Relaxed structures: amorphous Co70Al18Zr12

A learned potential made each cell by melting and quenching, and DFT then relaxed it at 0 K.

A cell of the glass, with its volume free (18 Al, 70 Co and 12 Zr atoms), relaxed in r2SCAN:
100
Lattice="10.8538 0 0 0 10.8538 0 0 0 10.8538" pbc="T T T"
Co 7.996 3.905 0.173
Co 10.115 1.8 0.344
Co 10.59 4.215 0.334
Al 1.05 6.518 0.343
Co 4.416 9.392 0.328
Co 1.483 2.41 0.427
Co 8.232 8.378 0.461
Co 2.86 0.4 0.666
Al 3.872 2.908 0.724
Co 9.33 6.222 0.672
Co 2.115 8.849 0.683
Co 10.726 8.568 0.756
Al 7.935 1.531 1.318
Co 7.046 6.161 1.326
Zr 3.905 6.741 1.286
Co 9.571 10.378 1.317
Co 2.013 4.648 1.608
Al 6.218 8.456 1.723
Co 0.892 0.333 1.857
Zr 5.366 0.484 1.949
Co 8.785 3.739 2.316
Zr 6.171 3.799 2.317
Al 0.316 3.176 2.497
Co 7.743 10.115 2.463
Co 10.406 5.542 2.575
Al 9.428 7.93 2.722
Co 1.352 7.098 2.776
Al 3.038 9.644 2.786
Zr 2.731 1.903 3.101
Co 0.593 9.252 3.189
Al 3.622 4.756 3.349
Co 5.613 6.494 3.251
Zr 9.774 0.917 3.5
Co 7.092 1.648 3.636
Co 5.164 8.967 3.75
Al 7.874 5.679 3.878
Co 7.412 8.052 3.921
Co 1.346 5.035 4.077
Co 3.226 7.216 4.145
Co 4.96 2.635 4.361
Co 4.633 0.321 4.47
Al 9.663 3.809 4.614
Al 7.153 10.324 4.733
Co 10.06 6.49 4.781
Al 1.512 0.032 4.918
Co 0.735 2.372 4.859
Co 9.55 9.471 4.874
Co 7.214 3.571 5.026
Co 5.258 4.944 5.045
Co 3.276 9.34 5.265
Al 2.987 3.321 5.528
Co 8.631 1.527 5.562
Al 5.274 7.33 5.602
Co 6.264 1.4 5.936
Co 3.128 5.753 5.932
Zr 0.992 8.067 5.852
Co 10.476 0.307 6.329
Zr 8.157 7.72 6.35
Co 5.529 9.635 6.372
Zr 0.726 4.755 6.578
Co 8.949 5.077 6.676
Co 6.737 5.318 6.774
Co 5.228 3.336 6.878
Zr 3.845 0.725 7.035
Co 1.371 1.88 7.049
Co 9.995 2.754 6.963
Co 7.716 2.967 7.22
Al 3.51 8.416 7.437
Co 10.305 6.878 7.523
Zr 7.913 10.793 7.531
Co 1.53 10.367 7.579
Co 2.781 3.652 7.843
Co 6.029 7.8 7.865
Co 10.118 9.379 7.859
Zr 4.632 5.669 8.233
Co 2.044 6.253 8.306
Co 6.069 1.473 8.394
Al 10.521 1.151 8.731
Co 5.359 9.756 8.875
Co 6.67 3.773 8.983
Co 7.767 8.732 9.043
Co 0.804 3.37 9.081
Co 9.291 3.597 9.051
Al 1.183 8.386 9.097
Co 4.426 3.017 9.209
Co 2.352 1.516 9.294
Co 10.742 5.54 9.282
Zr 7.821 6.052 9.297
Co 2.983 9.985 9.416
Co 8.113 1.683 9.63
Co 9.839 7.751 9.644
Co 3.483 7.575 9.708
Co 4.568 0.761 10.028
Co 9.234 10.351 9.978
Al 2.623 4.703 10.124
Co 5.914 7.732 10.297
Co 0.771 10.627 10.372
Co 6.829 10.495 10.608
Co 5.441 4.867 10.716
Co 6.13 2.321 10.772

A cell of the glass, with its volume free (18 Al, 70 Co and 12 Zr atoms), relaxed in r2SCAN:
100
Lattice="10.8666 0 0 0 10.8666 0 0 0 10.8666" pbc="T T T"
Co 9.937 6.609 0.321
Co 8.285 8.397 0.333
Co 7.498 3.774 0.421
Zr 5.658 8.015 0.412
Co 9.655 10.676 0.391
Co 3.443 4.453 0.553
Co 5.674 5.206 0.905
Co 0.419 1.604 1.194
Zr 5.748 1.933 1.397
Co 1.016 10.078 1.365
Co 3.089 0.307 1.518
Co 8.014 5.999 1.501
Al 8.694 1.769 1.57
Co 1.376 7.451 1.636
Co 3.396 8.808 1.699
Co 2.94 2.57 1.828
Al 0.938 3.849 1.851
Al 3.81 6.359 2.098
Co 7.846 10.243 2.069
Co 5.474 10.226 2.181
Co 10.588 5.806 2.301
Al 9.845 8.373 2.338
Co 9.329 3.938 2.481
Co 7.212 8.032 2.584
Co 7.091 3.854 2.756
Co 10.001 10.827 2.8
Co 4.559 3.928 2.972
Co 6.099 6.023 3.025
Co 1.552 0.895 3.343
Co 2.018 5.388 3.29
Co 4.98 8.151 3.435
Co 1.055 9.344 3.522
Co 4.271 1.342 3.641
Co 3.311 10.022 3.666
Al 10.346 2.233 3.789
Co 2.704 7.703 3.84
Co 0.44 7.052 4.042
Al 2.383 3.144 4.1
Zr 8.605 6.195 4.213
Zr 7.558 0.987 4.277
Co 7.845 9.191 4.408
Co 5.501 10.16 4.617
Al 4.166 5.784 4.662
Co 6.193 4.435 4.794
Co 8.43 3.6 4.937
Al 0.155 4.552 5.028
Co 9.932 8.646 5.018
Al 10.785 0.097 5.121
Co 6.296 7.318 5.193
Co 4.488 2.941 5.334
Co 2.041 6.273 5.63
Zr 2.759 0.532 5.835
Co 0.999 2.317 5.838
Al 1.338 8.671 5.882
Zr 4.118 8.57 6.294
Co 10.674 6.61 6.361
Al 6.645 2.623 6.467
Co 6.784 9.476 6.506
Co 5.38 0.508 6.592
Co 8.988 10.143 6.56
Al 2.612 4.146 6.656
Al 6.883 5.441 6.793
Al 8.419 7.561 6.835
Zr 9.594 2.241 6.903
Co 4.4 6.028 7.028
Co 9.212 4.902 7.088
Co 0.49 0.157 7.522
Co 3.927 2.18 7.504
Co 10.495 8.624 7.61
Co 7.518 0.613 7.825
Co 5.178 4.025 7.832
Co 6.113 7.565 7.905
Co 1.955 9.407 8.133
Co 1.659 2.164 8.176
Co 0.488 4.248 8.169
Zr 1.986 6.734 8.21
Co 3.657 10.825 8.463
Co 5.815 9.84 8.6
Al 7.639 3.551 8.66
Co 10.183 6.39 8.719
Co 8.044 8.89 8.919
Co 9.456 10.72 8.89
Co 4.119 8.318 8.951
Co 5.776 1.41 9.088
Co 2.954 4.37 9.076
Al 4.768 5.936 9.437
Co 10.47 1.868 9.467
Zr 7.674 6.229 9.606
Al 1.222 0.278 9.969
Co 8.173 1.718 10
Co 5.568 3.606 10.012
Zr 3.497 1.989 10.191
Zr 0.011 8.587 10.171
Co 1.344 3.156 10.422
Co 2.606 9.202 10.466
Zr 9.825 4.08 10.568
Co 1.162 5.584 10.643
Al 7.117 10.556 10.62
Co 4.618 10.449 10.71
Co 3.019 6.885 10.793

A cell of the glass, with its volume free (18 Al, 70 Co and 12 Zr atoms), relaxed in r2SCAN:
100
Lattice="10.8646 0 0 0 10.8646 0 0 0 10.8646" pbc="T T T"
Co 2.611 7.888 0.412
Co 4.121 9.785 0.465
Co 1.839 3.565 0.57
Al 6.301 8.538 0.614
Zr 7.056 5.359 0.745
Co 1.449 10.046 0.746
Co 5.947 0.612 0.937
Co 3.202 5.613 1.018
Co 1.091 6.157 1.239
Co 8.567 7.835 1.351
Zr 0.168 1.725 1.459
Al 9.847 9.986 1.488
Zr 3.213 1.145 1.571
Co 5.456 2.854 1.598
Zr 8.143 2.356 1.659
Co 9.732 5.999 1.678
Co 4.595 7.575 1.985
Co 0.538 8.28 2.215
Co 7.543 10.291 2.173
Co 3.174 3.764 2.444
Co 5.033 5.284 2.378
Al 2.883 9.232 2.565
Al 0.7 4.314 2.804
Co 5.173 10.156 2.758
Co 6.627 8.103 2.958
Co 9.132 4.213 3.078
Co 0.92 10.689 3.063
Co 6.59 3.925 3.412
Co 6.632 1.234 3.467
Al 8.112 6.298 3.505
Zr 2.666 6.533 3.529
Co 8.931 8.702 3.543
Co 4.5 1.978 3.688
Co 10.8 6.507 3.739
Co 9.197 0.301 3.878
Co 10.483 2.365 4.019
Al 2.014 2.267 4.051
Co 2.991 0.115 4.281
Co 5.592 6.283 4.443
Co 4.703 8.516 4.449
Co 7.061 9.911 4.427
Co 0.062 8.81 4.518
Co 8.25 2.651 4.603
Al 4.22 4.254 4.645
Co 1.838 4.514 5.039
Co 2.247 8.928 4.974
Al 5.084 0.156 5.335
Co 7.386 7.774 5.314
Al 0.506 0.337 5.366
Co 5.996 2.721 5.427
Co 7.511 4.994 5.404
Zr 10.137 4.619 5.626
Co 1.13 6.961 5.807
Co 9.559 7.263 5.752
Co 7.376 0.89 5.932
Co 8.991 9.781 5.902
Co 3.716 2.12 5.978
Co 3.579 6.264 5.992
Co 9.661 1.725 6.256
Co 1.262 2.702 6.494
Co 2.555 0.138 6.657
Co 5.54 4.708 6.677
Co 6.025 6.968 6.891
Al 6.562 9.505 6.911
Zr 3.77 8.694 6.995
Al 7.743 3.185 7.165
Zr 0.372 9.038 7.322
Co 3.489 3.952 7.437
Al 1.576 5.279 7.406
Co 8.275 5.643 7.613
Co 4.808 0.21 7.78
Co 5.424 2.49 7.886
Co 10.164 3.376 7.95
Al 8.567 8.075 7.856
Al 0.555 1.085 8.136
Co 10.484 6.384 8.105
Zr 8.618 0.356 8.234
Co 3.027 1.769 8.253
Al 4.176 6.153 8.387
Co 2.097 7.552 8.604
Co 6.318 4.942 8.928
Co 1.429 3.414 9.023
Co 6.455 7.455 9.142
Al 2.412 10.099 9.298
Co 8.281 3.834 9.481
Co 4.403 8.511 9.5
Al 6.199 10.225 9.551
Co 2.09 5.588 9.805
Co 8.573 6.559 9.906
Co 4.433 1.062 10.016
Co 9.727 2.046 10.01
Al 6.691 2.174 10.005
Co 10.655 10.663 10.057
Zr 4.176 3.706 10.175
Co 8.375 8.965 10.19
Co 1.814 1.485 10.267
Zr 0.029 7.925 10.355
Zr 10.401 4.671 10.512
Co 4.858 6.477 10.674
Co 8.252 0.264 10.863

A cell of the glass, with its volume free (18 Al, 70 Co and 12 Zr atoms), relaxed in r2SCAN:
100
Lattice="10.8513 0 0 0 10.8513 0 0 0 10.8513" pbc="T T T"
Co 5.295 1.455 0.263
Co 6.094 5.596 0.418
Al 4.685 7.604 0.496
Co 3.686 10.615 0.508
Co 10.485 2.692 0.839
Co 8.485 6.238 0.762
Zr 7.941 1.172 0.917
Co 3.783 4.28 0.863
Al 10.447 8.14 0.861
Co 1.506 9.734 0.97
Co 1.589 1.319 1.191
Co 8.556 3.966 1.242
Co 10.707 5.195 1.321
Al 6.053 3.386 1.441
Al 2.114 6.123 1.619
Co 8.335 9.238 1.6
Co 1.622 3.614 2.004
Zr 5.812 9.772 2.042
Co 6.707 7.229 2.146
Al 3.705 2.335 2.244
Co 3.267 8.287 2.242
Zr 10.608 0.057 2.483
Al 4.728 5.822 2.657
Co 7.284 4.959 2.828
Co 5.796 1.329 2.983
Co 1.019 8.399 3.002
Zr 2.978 10.658 3.133
Co 7.7 2.581 3.336
Zr 10.164 3.249 3.343
Zr 9.387 6.501 3.252
Al 7.868 10.833 3.555
Co 0.951 5.347 3.709
Co 1.604 1.866 3.941
Co 3.066 4.205 3.911
Co 7.422 8.526 3.947
Co 9.717 8.967 3.928
Co 2.801 6.768 4.046
Co 4.864 8.097 4.019
Al 5.638 3.752 4.212
Co 6.6 6.393 4.449
Co 4.189 1.866 4.608
Co 9.661 0.952 4.712
Co 0.78 10.247 4.848
Co 5.284 10.362 4.854
Co 2.765 9.021 4.985
Co 7.949 4.591 5.216
Co 4.578 5.706 5.287
Zr 0.576 7.495 5.544
Co 10.374 5.034 5.572
Zr 6.941 1.535 5.731
Co 1.181 3.33 5.692
Co 8.57 7.152 5.688
Co 2.695 0.601 5.811
Co 9.317 2.921 5.831
Co 2.154 5.439 6.049
Al 6.28 8.311 6.085
Co 3.479 3.42 6.219
Co 0.4 1.166 6.306
Zr 9.046 9.724 6.304
Co 3.71 7.569 6.406
Co 5.713 3.676 6.666
Co 6.583 5.779 6.891
Co 4.652 1.45 6.958
Al 4.265 9.886 7.029
Al 1.514 9.764 7.313
Co 8.848 1.186 7.428
Co 3.987 5.391 7.516
Al 8.996 5.613 7.465
Co 6.634 10.238 7.587
Al 10.657 3.147 7.747
Co 10.388 7.868 7.846
Co 2.302 1.725 7.878
Co 7.848 3.492 7.853
Co 7.855 7.804 7.948
Co 0.463 5.516 7.956
Al 2.171 7.187 8.229
Co 2.231 4.042 8.336
Co 10.821 0.457 8.458
Zr 5.341 7.29 8.679
Al 6.725 1.408 8.851
Co 4.201 0.63 8.985
Co 3.378 9.16 9.141
Zr 5.119 3.889 9.271
Co 7.424 5.675 9.35
Co 0.597 9.004 9.538
Zr 8.669 9.779 9.503
Co 9.212 1.987 9.572
Co 0.765 2.286 9.74
Co 9.322 7.083 9.706
Co 1.958 0.142 9.756
Al 9.765 4.522 9.911
Co 3.335 5.862 10.023
Al 5.803 9.94 9.988
Co 7.417 3.388 10.208
Co 0.676 6.429 10.162
Al 3.08 2.281 10.405
Co 1.554 4.292 10.632
Co 7.079 7.929 10.686
Co 10.556 0.258 10.788
Co 2.355 7.913 10.794
